Relaxed structures from a DFT study of Al on Si's site at the intrinsic stacking fault on (111) in SiC (F-43m)

They can include metastable forms, forms that only their symmetry keeps from distorting, and reference structures, such as a clean host or a free molecule. Many lattices were held, and may come from another functional. Learned potentials proposed many of the starting structures, and made any amorphous part.

A periodic cell with the fault and a point defect at one site (1 Al, 132 C and 131 Si atoms, charge -1), relaxed in r2SCAN:
264
Lattice="9.2362 -5.3325 0 0 10.6651 0 0 0 27.6685" pbc="T T T"
C 4.619 -2.666 1.879
C 7.698 -2.667 1.879
C 0 -0.001 1.879
C 3.079 0 1.879
C 6.159 0 1.879
C 1.54 2.666 1.879
C 4.619 2.666 1.879
C 7.698 2.666 1.879
C 0.001 5.332 1.879
C 3.079 5.333 1.879
C 6.158 5.332 1.879
C 1.54 7.999 1.879
Si 6.158 -3.555 2.507
Si 1.54 -0.889 2.507
Si 4.619 -0.889 2.507
Si 7.698 -0.889 2.507
Si 0.001 1.777 2.507
Si 3.079 1.777 2.507
Si 6.158 1.777 2.507
Si 1.54 4.443 2.507
Si 4.619 4.443 2.507
Si 7.697 4.443 2.507
Si 0.001 7.11 2.507
Si 3.079 7.11 2.507
C 6.158 -3.555 4.391
C 1.54 -0.889 4.391
C 4.619 -0.889 4.391
C 7.698 -0.889 4.392
C 0.001 1.777 4.391
C 3.079 1.777 4.391
C 6.158 1.777 4.391
C 1.54 4.444 4.391
C 4.619 4.443 4.391
C 7.697 4.443 4.391
C 0.001 7.11 4.391
C 3.08 7.11 4.391
Si 7.698 -4.444 5.022
Si 3.079 -1.777 5.022
Si 6.158 -1.778 5.022
Si 1.54 0.889 5.023
Si 4.619 0.889 5.023
Si 7.698 0.888 5.022
Si 0.001 3.555 5.022
Si 3.079 3.555 5.023
Si 6.158 3.554 5.022
Si 1.54 6.221 5.022
Si 4.619 6.221 5.022
Si 0.001 8.887 5.022
C 7.698 -4.444 6.903
C 3.079 -1.777 6.904
C 6.158 -1.778 6.903
C 1.54 0.888 6.904
C 4.619 0.888 6.904
C 7.697 0.888 6.903
C 0.001 3.554 6.904
C 3.079 3.555 6.904
C 6.158 3.554 6.904
C 1.54 6.221 6.903
C 4.619 6.221 6.903
C 0.001 8.887 6.903
Si 4.619 -2.667 7.536
Si 7.697 -2.666 7.536
Si 0.001 0 7.536
Si 3.079 0 7.538
Si 6.158 0 7.536
Si 1.541 2.665 7.538
Si 4.618 2.665 7.538
Si 7.698 2.666 7.536
Si 0 5.332 7.535
Si 3.08 5.332 7.536
Si 6.159 5.332 7.535
Si 1.54 7.998 7.536
C 7.696 -2.666 9.414
C 0.001 0 9.416
C 3.079 0 9.417
C 6.158 0 9.416
C 9.235 0 9.414
C 1.54 2.666 9.417
C 4.618 2.666 9.417
C 7.698 2.667 9.414
C 3.079 5.332 9.416
C 6.159 5.333 9.414
C 1.54 7.997 9.414
C 4.618 7.997 9.414
Si 6.158 -3.555 10.048
Si 4.618 -0.891 10.049
Si 7.696 -0.889 10.05
Si -0.001 1.778 10.049
Si 6.159 1.778 10.049
Si 1.538 4.444 10.049
Si 4.62 4.444 10.049
Si 7.698 4.444 10.05
Si 0 7.11 10.048
Si 3.079 7.109 10.05
Si 1.54 9.774 10.049
Si 3.079 1.777 10.061
C 6.158 -3.555 11.927
C 9.233 -3.554 11.922
C 4.619 -0.894 11.922
C 7.697 -0.889 11.929
C 3.079 1.777 11.939
C 6.162 1.779 11.922
C 1.536 4.446 11.922
C 4.622 4.446 11.922
C 7.698 4.444 11.929
C 0 7.11 11.927
C 3.079 7.109 11.929
C 1.539 9.771 11.922
Si 7.697 -4.443 12.567
Si 3.079 -1.776 12.565
Si 6.158 -1.779 12.568
Si 1.53 0.883 12.576
Si 4.628 0.883 12.576
Si 7.698 0.889 12.568
Si 0.002 3.553 12.565
Si 3.079 3.566 12.576
Si 6.156 3.554 12.565
Si 1.539 6.221 12.568
Si 4.62 6.221 12.568
Si 0.001 8.886 12.568
C 1.464 0.845 14.424
C 4.694 0.845 14.425
C 3.079 3.642 14.424
C 3.079 -1.774 14.453
C 6.168 -1.791 14.455
C 7.713 0.886 14.455
C 9.227 3.542 14.455
C 0.004 3.553 14.453
C 6.154 3.553 14.453
C 1.534 6.236 14.455
C 4.624 6.236 14.455
C 7.681 6.219 14.455
Si 6.158 -3.556 15.083
Si 1.527 -0.881 15.074
Si 4.631 -0.881 15.074
Si 7.702 -0.892 15.079
Si 0.001 1.762 15.074
Al 3.079 1.777 15.079
Si 6.158 1.762 15.074
Si 7.693 4.441 15.079
Si 1.553 4.45 15.074
Si 4.605 4.45 15.074
Si 0 7.109 15.083
Si 3.079 7.115 15.079
C 6.159 -3.555 16.979
C 1.538 -0.888 16.976
C 4.621 -0.888 16.976
C 7.699 -0.89 16.976
C 0.001 1.775 16.976
C 6.158 1.775 16.976
C 1.542 4.444 16.976
C 4.617 4.444 16.976
C 7.697 4.443 16.976
C 0.001 7.109 16.979
C 3.08 7.111 16.976
C 3.08 1.777 17.061
Si 7.701 -4.444 17.597
Si 3.08 -1.774 17.592
Si 6.157 -1.776 17.597
Si 1.552 0.895 17.606
Si 4.608 0.895 17.606
Si 7.695 0.889 17.596
Si 3.08 3.541 17.606
Si 0.005 3.552 17.592
Si 6.155 3.552 17.592
Si 1.541 6.218 17.597
Si 4.618 6.218 17.597
Si 0.003 8.889 17.597
C 3.08 -1.777 19.488
C 6.16 -1.778 19.491
C 1.531 0.883 19.504
C 4.628 0.883 19.504
C 7.699 0.887 19.491
C 0.002 3.553 19.488
C 3.08 3.564 19.504
C 6.157 3.553 19.488
C 9.235 3.554 19.491
C 1.541 6.222 19.491
C 4.618 6.222 19.491
C 7.697 6.219 19.491
Si 4.619 -2.665 20.111
Si 7.699 -2.668 20.111
Si 3.08 0.001 20.114
Si 6.16 -0.002 20.118
Si 1.542 2.665 20.114
Si 4.617 2.665 20.115
Si 7.696 2.665 20.111
Si 0.002 5.331 20.111
Si 3.08 5.334 20.118
Si 6.157 5.331 20.111
Si 9.235 5.331 20.118
Si 1.54 8 20.111
C 4.619 -2.666 22.006
C 7.698 -2.667 22.006
C 3.08 -0.001 22.009
C 6.162 -0.002 22.011
C 1.54 2.666 22.009
C 4.619 2.666 22.009
C 7.697 2.665 22.006
C 0.002 5.331 22.006
C 3.08 5.336 22.011
C 6.157 5.332 22.006
C 9.234 5.33 22.011
C 1.54 7.999 22.006
Si 6.158 -3.556 22.627
Si 1.54 -0.889 22.63
Si 4.62 -0.889 22.63
Si 7.699 -0.89 22.63
Si 0.001 1.776 22.63
Si 3.08 1.777 22.63
Si 6.158 1.776 22.63
Si 1.541 4.444 22.63
Si 4.618 4.444 22.63
Si 7.696 4.442 22.63
Si 0.001 7.109 22.627
Si 3.08 7.111 22.63
C 6.158 -3.556 24.519
C 1.54 -0.89 24.521
C 4.619 -0.89 24.521
C 7.699 -0.89 24.521
C 0.001 1.777 24.521
C 3.08 1.777 24.521
C 6.159 1.777 24.521
C 1.54 4.444 24.521
C 4.619 4.444 24.521
C 7.696 4.442 24.521
C 0.001 7.109 24.519
C 3.08 7.111 24.521
Si 7.697 -4.445 25.145
Si 3.08 -1.778 25.146
Si 6.159 -1.778 25.145
Si 1.54 0.888 25.145
Si 4.619 0.888 25.145
Si 7.698 0.888 25.145
Si 0.001 3.554 25.146
Si 3.08 3.555 25.145
Si 6.158 3.554 25.146
Si 1.54 6.221 25.145
Si 4.619 6.221 25.145
Si 0 8.887 25.145
C 7.697 -4.444 27.034
C 3.08 -1.778 27.035
C 6.159 -1.778 27.034
C 1.54 0.888 27.034
C 4.619 0.888 27.034
C 7.698 0.888 27.034
C 0.001 3.554 27.035
C 3.079 3.555 27.035
C 6.158 3.554 27.035
C 1.54 6.221 27.034
C 4.619 6.221 27.034
C 0 8.887 27.034
Si 4.619 -2.666 27.661
Si 7.698 -2.667 27.661
Si 0.001 -0.001 27.66
Si 3.079 0 27.661
Si 6.158 0 27.661
Si 1.54 2.666 27.661
Si 4.619 2.666 27.661
Si 7.697 2.666 27.661
Si 0.001 5.332 27.661
Si 3.08 5.332 27.66
Si 6.158 5.332 27.661
Si 1.54 7.999 27.661

A periodic cell with the fault and a point defect at one site (1 Al, 132 C and 131 Si atoms, charge -1), relaxed in r2SCAN:
264
Lattice="9.2362 -5.3325 0 0 10.6651 0 0 0 27.6685" pbc="T T T"
C 4.619 -2.666 1.877
C 7.698 -2.667 1.878
C 0.001 0 1.877
C 3.079 0 1.877
C 6.158 0 1.877
C 1.54 2.666 1.877
C 4.619 2.666 1.878
C 7.698 2.666 1.877
C 0.001 5.332 1.877
C 3.079 5.332 1.877
C 6.158 5.332 1.877
C 1.54 7.999 1.878
Si 6.158 -3.555 2.508
Si 1.54 -0.889 2.509
Si 4.618 -0.889 2.508
Si 7.697 -0.889 2.508
Si 0.001 1.777 2.508
Si 3.08 1.778 2.508
Si 6.158 1.777 2.508
Si 1.54 4.443 2.508
Si 4.619 4.444 2.508
Si 7.698 4.444 2.508
Si 0.001 7.11 2.508
Si 3.079 7.11 2.508
C 6.158 -3.555 4.39
C 1.54 -0.889 4.391
C 4.618 -0.888 4.389
C 7.697 -0.889 4.391
C 0.001 1.777 4.391
C 3.079 1.777 4.39
C 6.158 1.777 4.391
C 1.54 4.443 4.389
C 4.619 4.444 4.391
C 7.698 4.444 4.389
C 0.001 7.11 4.39
C 3.079 7.11 4.391
Si 7.698 -4.444 5.023
Si 3.079 -1.777 5.024
Si 6.157 -1.777 5.022
Si 1.54 0.889 5.025
Si 4.618 0.889 5.023
Si 7.698 0.888 5.024
Si 0.001 3.554 5.023
Si 3.079 3.555 5.023
Si 6.16 3.556 5.022
Si 1.54 6.219 5.022
Si 4.619 6.221 5.024
Si 0.001 8.888 5.023
C 7.698 -4.443 6.903
C 3.078 -1.778 6.903
C 6.155 -1.776 6.9
C 1.54 0.889 6.905
C 4.618 0.889 6.903
C 7.697 0.889 6.905
C 0 3.554 6.903
C 3.08 3.554 6.903
C 6.161 3.557 6.901
C 1.54 6.218 6.9
C 4.619 6.221 6.905
C 0.001 8.888 6.903
Si 4.617 -2.665 7.538
Si 7.694 -2.664 7.534
Si 0.002 0 7.542
Si 3.078 0 7.542
Si 6.156 0.001 7.537
Si 1.54 2.665 7.542
Si 4.622 2.668 7.534
Si 7.699 2.667 7.538
Si 0.001 5.33 7.537
Si 3.079 5.33 7.537
Si 6.16 5.333 7.537
Si 1.54 7.994 7.534
C 4.615 -2.666 9.418
C 7.689 -2.662 9.404
C 0.002 0.001 9.419
C 3.078 0.001 9.419
C 6.155 0.002 9.417
C 1.54 2.664 9.419
C 4.627 2.671 9.405
C 7.7 2.667 9.418
C -0.001 5.329 9.417
C 3.08 5.329 9.417
C 6.16 5.335 9.417
C 1.539 7.989 9.405
Si 6.156 -3.551 10.049
Si 7.693 -0.889 10.049
Si 6.159 1.781 10.049
Si 4.622 4.443 10.049
Si 0.003 7.107 10.049
Si 3.077 7.107 10.049
Si 9.226 -3.549 10.059
Si 4.613 -0.886 10.052
Si 3.09 1.783 10.059
Si 1.54 4.438 10.052
Si 7.702 4.447 10.052
Si 1.54 9.764 10.059
C 9.166 -3.514 11.904
C 4.614 -0.886 11.933
C 7.687 -0.878 11.932
C 3.15 1.818 11.904
C 6.172 1.781 11.933
C 9.232 1.763 11.932
C 1.539 4.439 11.933
C 7.701 4.446 11.933
C 4.629 4.455 11.932
C 3.083 7.095 11.932
C 6.143 7.114 11.933
C 1.54 9.695 11.905
Si 7.698 -4.428 12.553
Si 6.152 -1.774 12.559
Si 9.224 -1.786 12.553
Al 1.54 0.889 12.565
Si 4.617 0.904 12.553
Si 7.697 0.889 12.56
Si 3.091 3.547 12.553
Si 6.163 3.559 12.56
Si 1.539 6.215 12.559
Si 4.618 6.221 12.56
Si 0.014 8.881 12.553
Si 3.065 8.881 12.553
C 7.698 -4.442 14.455
C 6.157 -1.777 14.455
C 9.235 -1.779 14.455
C 1.54 0.889 14.545
C 4.618 0.891 14.455
C 7.697 0.889 14.456
C 3.08 3.554 14.455
C 6.158 3.556 14.456
C 1.539 6.221 14.455
C 4.618 6.221 14.456
C 0.002 8.887 14.455
C 3.077 8.887 14.455
Si 6.16 -3.556 15.079
Si 1.54 -0.877 15.09
Si 4.615 -0.887 15.076
Si 7.699 -0.89 15.079
Si 0.011 1.772 15.09
Si 3.069 1.771 15.09
Si 6.155 1.777 15.079
Si 1.54 4.44 15.076
Si 4.616 4.442 15.079
Si 7.701 4.446 15.076
Si 0 7.113 15.079
Si 3.078 7.112 15.079
C 6.156 -3.555 16.978
C 9.228 -3.55 16.992
C 4.617 -0.888 16.978
C 7.696 -0.888 16.978
C 3.088 1.783 16.992
C 6.159 1.778 16.978
C 1.54 4.441 16.978
C 4.62 4.445 16.978
C 7.699 4.445 16.978
C 0 7.108 16.978
C 3.079 7.108 16.978
C 1.54 9.766 16.992
Si 7.696 -4.442 17.602
Si 6.156 -1.777 17.597
Si 9.235 -1.778 17.601
Si 1.54 0.889 17.595
Si 4.619 0.891 17.601
Si 7.697 0.889 17.597
Si 3.081 3.555 17.602
Si 6.16 3.556 17.597
Si 1.54 6.219 17.597
Si 4.619 6.221 17.598
Si 0.002 8.886 17.601
Si 3.078 8.886 17.601
C 3.081 -1.779 19.494
C 6.159 -1.778 19.49
C 1.54 0.889 19.492
C 4.621 0.888 19.494
C 7.698 0.889 19.491
C 0.001 3.557 19.493
C 3.08 3.557 19.494
C 6.158 3.555 19.49
C 9.235 3.554 19.494
C 1.54 6.222 19.49
C 4.619 6.221 19.491
C 7.695 6.22 19.494
Si 4.62 -2.667 20.115
Si 7.698 -2.667 20.114
Si 0.001 0 20.114
Si 3.079 0 20.114
Si 6.159 -0.001 20.115
Si 1.54 2.666 20.114
Si 4.619 2.666 20.114
Si 7.697 2.666 20.115
Si 0.001 5.333 20.115
Si 3.079 5.333 20.115
Si 6.157 5.332 20.115
Si 1.54 7.999 20.114
C 4.62 -2.667 22.006
C 7.697 -2.666 22.006
C 0 0 22.006
C 3.08 0 22.006
C 6.159 -0.001 22.006
C 1.54 2.666 22.006
C 4.619 2.666 22.006
C 7.697 2.666 22.007
C 0.001 5.333 22.006
C 3.08 5.333 22.006
C 6.157 5.332 22.006
C 1.54 7.999 22.006
Si 6.158 -3.555 22.63
Si 1.54 -0.889 22.63
Si 4.619 -0.889 22.63
Si 7.698 -0.889 22.63
Si 0.001 1.777 22.63
Si 3.079 1.777 22.63
Si 6.158 1.777 22.63
Si 1.54 4.444 22.63
Si 4.619 4.444 22.63
Si 7.697 4.443 22.63
Si 0.001 7.11 22.63
Si 3.08 7.11 22.63
C 6.158 -3.555 24.519
C 1.54 -0.889 24.519
C 4.619 -0.889 24.519
C 7.698 -0.889 24.519
C 0.001 1.777 24.519
C 3.079 1.777 24.519
C 6.158 1.777 24.519
C 1.54 4.444 24.519
C 4.619 4.444 24.519
C 7.698 4.444 24.519
C 0.001 7.11 24.519
C 3.08 7.11 24.519
Si 7.698 -4.444 25.146
Si 3.079 -1.777 25.146
Si 6.158 -1.778 25.146
Si 1.54 0.889 25.146
Si 4.619 0.889 25.146
Si 7.698 0.889 25.146
Si 0.001 3.555 25.146
Si 3.079 3.555 25.146
Si 6.158 3.555 25.146
Si 1.54 6.221 25.146
Si 4.619 6.221 25.146
Si 0.001 8.888 25.146
C 7.698 -4.444 27.033
C 3.08 -1.777 27.033
C 6.158 -1.778 27.033
C 1.54 0.889 27.033
C 4.619 0.889 27.033
C 7.698 0.889 27.033
C 0.001 3.555 27.033
C 3.08 3.555 27.033
C 6.158 3.555 27.033
C 1.54 6.221 27.033
C 4.619 6.221 27.033
C 0.001 8.888 27.033
Si 4.619 -2.666 27.661
Si 7.698 -2.666 27.661
Si 0.001 0 27.661
Si 3.08 0 27.661
Si 6.158 0 27.661
Si 1.54 2.666 27.661
Si 4.619 2.666 27.661
Si 7.698 2.666 27.661
Si 0.001 5.332 27.661
Si 3.08 5.333 27.661
Si 6.158 5.332 27.661
Si 1.54 7.999 27.661

A periodic cell with the fault and a point defect at one site (1 Al, 132 C and 131 Si atoms, charge -1), relaxed in r2SCAN:
264
Lattice="9.2362 -5.3325 0 0 10.6651 0 0 0 27.6685" pbc="T T T"
C 4.619 -2.667 1.88
C 7.698 -2.667 1.88
C 0 -0.001 1.88
C 3.079 -0.001 1.88
C 6.158 -0.001 1.879
C 1.54 2.665 1.88
C 4.618 2.665 1.88
C 7.697 2.665 1.879
C 0 5.332 1.88
C 3.079 5.332 1.88
C 6.158 5.332 1.88
C 1.54 7.998 1.88
Si 6.158 -3.556 2.506
Si 1.54 -0.889 2.506
Si 4.619 -0.89 2.506
Si 7.697 -0.89 2.506
Si 0.001 1.777 2.506
Si 3.079 1.777 2.506
Si 6.158 1.777 2.506
Si 1.54 4.443 2.506
Si 4.618 4.443 2.506
Si 7.697 4.443 2.506
Si 0 7.109 2.506
Si 3.079 7.109 2.506
C 6.158 -3.556 4.392
C 1.54 -0.89 4.392
C 4.619 -0.89 4.392
C 7.697 -0.89 4.392
C 0.001 1.777 4.392
C 3.079 1.777 4.392
C 6.158 1.776 4.392
C 1.54 4.443 4.392
C 4.619 4.443 4.392
C 7.697 4.443 4.392
C 0 7.109 4.392
C 3.079 7.109 4.392
Si 7.697 -4.445 5.02
Si 3.079 -1.778 5.02
Si 6.158 -1.778 5.02
Si 1.54 0.888 5.021
Si 4.618 0.888 5.02
Si 7.697 0.888 5.02
Si 0.001 3.554 5.02
Si 3.079 3.554 5.02
Si 6.158 3.554 5.02
Si 1.54 6.221 5.02
Si 4.619 6.22 5.02
Si 0 8.887 5.02
C 7.697 -4.445 6.904
C 3.079 -1.778 6.904
C 6.158 -1.778 6.904
C 1.54 0.888 6.904
C 4.618 0.888 6.904
C 7.697 0.888 6.903
C 0 3.554 6.904
C 3.079 3.554 6.904
C 6.158 3.554 6.904
C 1.54 6.221 6.904
C 4.618 6.22 6.903
C 0 8.887 6.904
Si 4.619 -2.667 7.534
Si 7.698 -2.667 7.535
Si 0.001 -0.001 7.535
Si 3.079 -0.001 7.535
Si 6.158 -0.001 7.534
Si 1.54 2.665 7.535
Si 4.618 2.665 7.535
Si 7.697 2.665 7.534
Si 0 5.332 7.534
Si 3.079 5.332 7.534
Si 6.158 5.332 7.534
Si 1.54 7.998 7.535
C 4.618 -2.667 9.415
C 7.698 -2.667 9.416
C 0 -0.001 9.416
C 3.079 -0.001 9.416
C 6.158 0 9.415
C 1.54 2.666 9.416
C 4.618 2.666 9.416
C 7.697 2.666 9.415
C 0 5.332 9.415
C 3.079 5.332 9.415
C 6.158 5.332 9.415
C 1.54 7.999 9.416
Si 6.158 -3.555 10.048
Si 4.619 -0.889 10.047
Si 7.697 -0.889 10.048
Si 6.158 1.777 10.047
Si 1.54 4.444 10.047
Si 4.619 4.443 10.047
Si 7.697 4.443 10.047
Si 0 7.109 10.047
Si 3.079 7.109 10.047
Si 1.54 -0.889 10.05
Si 0.001 1.777 10.05
Si 3.079 1.777 10.05
C 6.157 -3.555 11.926
C 1.54 -0.889 11.929
C 4.619 -0.89 11.925
C 7.696 -0.889 11.926
C 0 1.777 11.929
C 3.079 1.777 11.929
C 6.158 1.778 11.926
C 1.54 4.444 11.925
C 4.619 4.444 11.926
C 7.696 4.443 11.925
C 0 7.109 11.926
C 3.079 7.109 11.926
Si 3.081 -1.779 12.565
Si 6.158 -1.778 12.567
Si 1.54 0.888 12.577
Si 4.62 0.888 12.565
Si 7.697 0.888 12.566
Si 0 3.556 12.565
Si 3.079 3.556 12.565
Si 6.158 3.554 12.567
Si 9.235 3.554 12.565
Si 1.54 6.221 12.566
Si 4.618 6.221 12.566
Si 7.696 6.22 12.565
C 3.083 -1.781 14.444
C 4.623 0.886 14.444
C 7.697 0.888 14.45
C 0 3.56 14.444
C 3.08 3.56 14.444
C 9.232 3.552 14.444
C 4.618 6.221 14.45
C 7.692 6.219 14.445
C 6.159 -1.779 14.452
C 1.54 0.888 14.461
C 6.157 3.554 14.452
C 1.54 6.222 14.452
Si 9.226 -3.55 15.098
Si 4.617 -0.888 15.087
Si 7.698 -0.888 15.09
Si 3.089 1.783 15.098
Si 6.159 1.776 15.09
Si 9.235 1.777 15.09
Si 1.54 4.441 15.087
Si 4.618 4.444 15.09
Si 7.699 4.444 15.087
Si 3.08 7.109 15.09
Si 6.157 7.108 15.09
Si 1.54 9.764 15.098
C 9.162 -3.513 16.946
C 3.155 1.82 16.946
C 1.54 9.688 16.946
C 4.615 -0.888 16.974
C 7.688 -0.877 16.978
C 6.173 1.779 16.978
C 9.231 1.762 16.978
C 1.54 4.439 16.974
C 7.701 4.445 16.974
C 4.628 4.455 16.978
C 3.085 7.095 16.978
C 6.143 7.111 16.978
Si 7.698 -4.431 17.592
Si 6.153 -1.775 17.598
Si 9.226 -1.786 17.592
Al 1.54 0.888 17.595
Si 4.618 0.901 17.592
Si 7.697 0.888 17.602
Si 3.09 3.547 17.592
Si 6.163 3.557 17.598
Si 1.54 6.215 17.598
Si 4.619 6.22 17.601
Si 0.013 8.881 17.592
Si 3.067 8.881 17.592
C 7.698 -4.445 19.489
C 3.08 -1.778 19.489
C 6.157 -1.778 19.489
C 4.618 0.887 19.489
C 7.697 0.888 19.492
C 0.001 3.554 19.489
C 3.079 3.554 19.489
C 6.159 3.554 19.489
C 1.54 6.219 19.489
C 4.619 6.22 19.492
C 0.001 8.887 19.489
C 1.54 0.887 19.575
Si 4.616 -2.665 20.111
Si 7.7 -2.669 20.109
Si 0.012 0.006 20.121
Si 3.068 0.006 20.121
Si 6.155 0 20.111
Si 1.54 2.652 20.121
Si 4.616 2.664 20.109
Si 7.7 2.667 20.111
Si 0.001 5.328 20.111
Si 3.079 5.328 20.111
Si 6.162 5.333 20.111
Si 1.54 8.001 20.109
C 4.62 -2.667 22.007
C 7.698 -2.668 22.006
C 3.088 -0.006 22.02
C 6.159 -0.002 22.007
C 1.54 2.675 22.02
C 4.618 2.665 22.005
C 7.696 2.665 22.007
C 0.001 5.333 22.007
C 3.079 5.333 22.006
C 6.157 5.33 22.007
C 9.228 5.327 22.02
C 1.54 7.999 22.005
Si 6.159 -3.557 22.626
Si 1.54 -0.888 22.63
Si 4.621 -0.891 22.633
Si 7.698 -0.89 22.626
Si 0.002 1.776 22.63
Si 3.078 1.776 22.63
Si 6.157 1.776 22.626
Si 1.54 4.445 22.633
Si 4.618 4.442 22.626
Si 7.696 4.442 22.633
Si 0.001 7.11 22.626
Si 3.08 7.11 22.626
C 6.159 -3.557 24.52
C 4.622 -0.892 24.526
C 7.698 -0.89 24.52
C 0 1.777 24.524
C 3.08 1.777 24.524
C 6.157 1.776 24.52
C 1.54 4.447 24.526
C 4.618 4.443 24.52
C 7.694 4.441 24.526
C 0 7.11 24.52
C 3.079 7.11 24.52
C 1.54 9.775 24.524
Si 3.08 -1.778 25.144
Si 6.16 -1.779 25.145
Si 1.54 0.888 25.144
Si 4.619 0.887 25.144
Si 7.697 0.888 25.142
Si 0.001 3.555 25.144
Si 3.079 3.555 25.144
Si 6.156 3.553 25.145
Si 1.54 6.222 25.145
Si 4.619 6.22 25.142
Si 7.697 6.22 25.144
Si 0 8.887 25.144
C 7.697 -4.445 27.036
C 3.079 -1.778 27.036
C 6.159 -1.779 27.036
C 1.54 0.888 27.036
C 4.619 0.888 27.036
C 7.697 0.888 27.034
C 0 3.554 27.036
C 3.079 3.555 27.036
C 6.157 3.553 27.036
C 1.54 6.222 27.036
C 4.619 6.221 27.034
C 0 8.887 27.036
Si 4.619 -2.667 27.659
Si 7.698 -2.667 27.66
Si 0 -0.001 27.659
Si 3.079 -0.001 27.659
Si 6.158 -0.001 27.659
Si 1.54 2.666 27.659
Si 4.618 2.665 27.66
Si 7.697 2.665 27.659
Si 0.001 5.332 27.659
Si 3.079 5.332 27.659
Si 6.158 5.331 27.659
Si 1.54 7.999 27.66
